Relaxed structures: F-43m ZnTe(110) on Pn-3m Ag2O(110)

4 cells of ZnTe(110) on 3 of Ag2O(110), with [1-10] along [1-11]; the film is strained by −4.8% and −4.8% in the plane and +4.1% along its normal. The learned potential PET-MAD placed the film on the substrate, for up to three pairs of terminations. DFT then relaxed up to 6 Å on each side of the interface, with the rest of the substrate held and the rest of the film rigid, and the same atoms of each slab alone.

The interface (84 Ag, 42 O, 36 Te and 36 Zn atoms), relaxed in r2SCAN+rVV10:
198
Lattice="4.7286 6.6872 0 -9.4571 6.6872 0 0 0 56" pbc="T T F"
Ag -7.308 6.701 7.228
Ag -2.579 6.701 7.228
Ag 2.149 6.701 7.228
O -9.363 6.704 7.897
O -4.635 6.704 7.897
O 0.094 6.704 7.897
O -2.198 3.36 7.984
O -6.927 10.047 7.984
O -2.198 10.047 7.984
Ag -0.881 1.828 8.174
Ag -5.596 4.883 8.162
Ag -0.867 4.883 8.162
Ag -5.609 8.515 8.174
Ag -0.881 8.515 8.174
Ag -5.596 11.57 8.162
Ag -3.379 3.36 9.643
Ag 1.35 3.36 9.643
Ag -3.379 10.047 9.643
Ag -8.45 6.694 9.808
Ag -3.721 6.694 9.808
Ag 1.008 6.694 9.808
Ag -1.135 1.687 11.345
O -4.643 3.356 11.29
O 0.085 3.356 11.29
Ag -5.864 8.374 11.345
Ag -1.135 8.374 11.345
O -4.643 10.043 11.29
Ag -5.866 5.024 11.352
Ag -1.137 5.024 11.352
O -7.077 6.7 11.375
O -2.348 6.7 11.375
O 2.381 6.7 11.375
Ag -5.866 11.711 11.352
Ag -3.546 3.344 13.027
Ag 1.182 3.344 13.027
Ag -8.275 6.687 13.027
Ag -3.546 6.687 13.027
Ag 1.182 6.687 13.027
Ag -3.546 10.031 13.027
O 0 0 14.699
Ag -1.182 1.672 14.699
O -2.364 3.344 14.699
O 2.364 3.344 14.699
Ag -5.911 5.015 14.699
Ag -1.182 5.015 14.699
Ag 3.546 5.015 14.699
O -4.729 6.687 14.699
O 0 6.687 14.699
Ag -5.911 8.359 14.699
Ag -1.182 8.359 14.699
O -2.364 10.031 14.699
Ag -3.546 3.344 16.371
Ag 1.182 3.344 16.371
Ag -8.275 6.687 16.371
Ag -3.546 6.687 16.371
Ag 1.182 6.687 16.371
Ag -3.546 10.031 16.371
Ag -1.182 1.672 18.042
O -4.729 3.344 18.042
O 0 3.344 18.042
Ag -5.911 5.015 18.042
Ag -1.182 5.015 18.042
Ag 3.546 5.015 18.042
O -7.093 6.687 18.042
O -2.364 6.687 18.042
O 2.364 6.687 18.042
Ag -5.911 8.359 18.042
Ag -1.182 8.359 18.042
O -4.729 10.031 18.042
Ag -3.546 3.344 19.714
Ag 1.182 3.344 19.714
Ag -8.275 6.687 19.714
Ag -3.546 6.687 19.714
Ag 1.182 6.687 19.714
Ag -3.546 10.031 19.714
O 0 0 21.386
Ag -1.182 1.672 21.386
O -2.364 3.344 21.386
O 2.364 3.344 21.386
Ag -5.911 5.015 21.386
Ag -1.182 5.015 21.386
Ag 3.546 5.015 21.386
O -4.729 6.687 21.386
O 0 6.687 21.386
Ag -5.911 8.359 21.386
Ag -1.182 8.359 21.386
O -2.364 10.031 21.386
Ag -3.546 3.344 23.058
Ag 1.182 3.344 23.058
Ag -8.275 6.687 23.058
Ag -3.546 6.687 23.058
Ag 1.182 6.687 23.058
Ag -3.546 10.031 23.058
O -6.762 6.592 24.421
Ag 3.522 5.012 24.52
Ag -5.728 8.391 24.482
Ag -1.371 1.621 24.628
O -0.214 3.34 24.581
Ag -5.736 4.816 24.592
Ag -1.28 5.078 24.765
O 2.178 6.615 24.833
O -2.422 6.791 24.82
O -4.583 10.098 24.807
O -4.481 3.2 24.935
Ag -1.106 8.351 24.975
Ag -8.243 6.598 25.874
Ag 1.131 3.33 26.143
Ag -3.914 6.421 26.219
Ag 1.1 6.828 26.633
Ag -3.452 3.445 26.741
Ag -3.907 9.631 26.748
O 4.549 6.762 27.342
O -5.641 5.961 27.361
Ag -6.184 7.999 27.366
Ag -5.914 11.639 27.368
Ag -1.295 1.805 27.623
O -6.956 9.905 27.62
Ag -0.789 4.97 27.784
Ag -2.06 7.725 28.202
Ag -2.111 11.152 28.3
O -2.214 3.473 28.459
O 0.235 6.746 28.589
O -3.448 9.488 28.811
Ag -4.347 6.159 29.014
Ag -8.423 7.674 28.956
Ag 2.299 6.482 29.364
Zn -4.611 9.807 30.25
Zn -2.603 3.463 30.349
Te -0.403 9.661 30.421
Zn -0.177 7.105 30.479
Te -7.251 9.6 30.486
Te -4.937 12.479 30.726
Te -2.523 6.04 30.839
Zn -7.499 7.196 31.339
Te -1.403 2.64 32.646
Te 0.912 6.081 32.746
Zn 1.047 3.481 32.789
Te -3.794 9.392 32.802
Zn -1.309 10.052 32.816
Zn 3.394 6.758 32.908
Te -6.074 5.975 33.019
Zn -3.649 6.864 33.038
Zn -2.431 3.38 34.984
Zn -0.091 6.8 35.065
Te -7.341 9.416 35.067
Te -0.189 9.367 35.078
Zn -4.865 10.134 35.075
Te -4.952 12.706 35.126
Te -2.519 5.961 35.161
Zn -7.253 6.85 35.159
Te -1.396 2.679 37.333
Zn 1.052 3.456 37.333
Te -6.125 6.023 37.333
Te 0.968 6.023 37.333
Zn -3.677 6.8 37.333
Zn 3.416 6.8 37.333
Te -3.76 9.367 37.333
Zn -1.312 10.143 37.333
Zn -2.494 3.456 39.572
Te -2.578 6.023 39.572
Zn -7.223 6.8 39.572
Zn -0.13 6.8 39.572
Te -7.307 9.367 39.572
Te -0.214 9.367 39.572
Zn -4.859 10.143 39.572
Te -4.943 12.71 39.572
Te -1.396 2.679 41.811
Zn 1.052 3.456 41.81
Te -6.125 6.023 41.811
Te 0.968 6.023 41.811
Zn -3.677 6.8 41.81
Zn 3.416 6.8 41.81
Te -3.76 9.367 41.811
Zn -1.312 10.143 41.81
Zn -2.515 3.472 44.002
Zn -7.244 6.815 44.002
Zn -0.151 6.815 44.002
Zn -4.88 10.159 44.002
Te -2.606 6.043 44.084
Te -7.335 9.387 44.084
Te -0.242 9.387 44.084
Te -4.97 12.73 44.084
Te -1.396 2.685 46.219
Te -6.124 6.028 46.219
Te 0.969 6.029 46.219
Te -3.76 9.372 46.219
Zn 1.075 3.445 46.407
Zn -3.653 6.789 46.407
Zn 3.44 6.789 46.407
Zn -1.289 10.132 46.407
Zn -2.91 3.759 47.97
Zn -7.638 7.102 47.97
Zn -0.545 7.102 47.97
Zn -5.274 10.446 47.97
Te 1.978 2.811 48.781
Te -2.75 6.154 48.781
Te 4.343 6.155 48.781
Te -0.386 9.498 48.781

The strained slab of F-43m ZnTe(110) alone (36 Te and 36 Zn atoms), relaxed in r2SCAN+rVV10:
72
Lattice="4.7286 6.6872 0 -9.4571 6.6872 0 0 0 32" pbc="T T F"
Te 1.968 2.807 6.792
Te -2.762 6.151 6.794
Te 4.332 6.151 6.792
Te -0.397 9.496 6.794
Zn -2.922 3.755 7.601
Zn -7.649 7.098 7.601
Zn -0.557 7.099 7.602
Zn -5.284 10.442 7.601
Zn 1.063 3.443 9.165
Zn -3.667 6.787 9.166
Zn 3.427 6.786 9.165
Zn -1.303 10.131 9.166
Te -1.408 2.682 9.354
Te -6.138 6.027 9.354
Te 0.957 6.026 9.354
Te -3.773 9.37 9.354
Te -2.621 6.044 11.491
Te -7.35 9.387 11.491
Te -0.258 9.386 11.49
Te -4.985 12.731 11.491
Zn -2.53 3.471 11.567
Zn -7.259 6.815 11.568
Zn -0.165 6.815 11.567
Zn -4.894 10.159 11.568
Te -1.414 2.681 13.761
Zn 1.034 3.458 13.76
Te -6.142 6.024 13.761
Te 0.951 6.024 13.761
Zn -3.694 6.801 13.76
Zn 3.399 6.801 13.76
Te -3.778 9.368 13.761
Zn -1.33 10.145 13.76
Zn -2.512 3.458 15.999
Te -2.596 6.024 15.999
Zn -7.241 6.801 15.999
Zn -0.148 6.801 15.999
Te -7.324 9.368 15.999
Te -0.232 9.368 15.999
Zn -4.876 10.145 15.999
Te -4.96 12.712 15.999
Te -1.414 2.681 18.238
Zn 1.034 3.458 18.238
Te -6.142 6.024 18.238
Te 0.951 6.024 18.238
Zn -3.694 6.801 18.238
Zn 3.399 6.801 18.238
Te -3.778 9.368 18.238
Zn -1.33 10.145 18.238
Zn -2.533 3.473 20.43
Zn -7.261 6.817 20.43
Zn -0.169 6.817 20.43
Zn -4.897 10.16 20.43
Te -2.624 6.045 20.512
Te -7.352 9.388 20.512
Te -0.259 9.388 20.512
Te -4.988 12.732 20.512
Te -1.413 2.686 22.646
Te -6.142 6.03 22.646
Te 0.951 6.03 22.646
Te -3.777 9.373 22.646
Zn 1.058 3.447 22.834
Zn -3.671 6.79 22.834
Zn 3.422 6.79 22.834
Zn -1.307 10.134 22.834
Zn -2.927 3.76 24.397
Zn -7.656 7.104 24.397
Zn -0.563 7.104 24.397
Zn -5.292 10.447 24.397
Te 1.961 2.812 25.209
Te -2.768 6.156 25.209
Te 4.325 6.156 25.209
Te -0.404 9.499 25.209
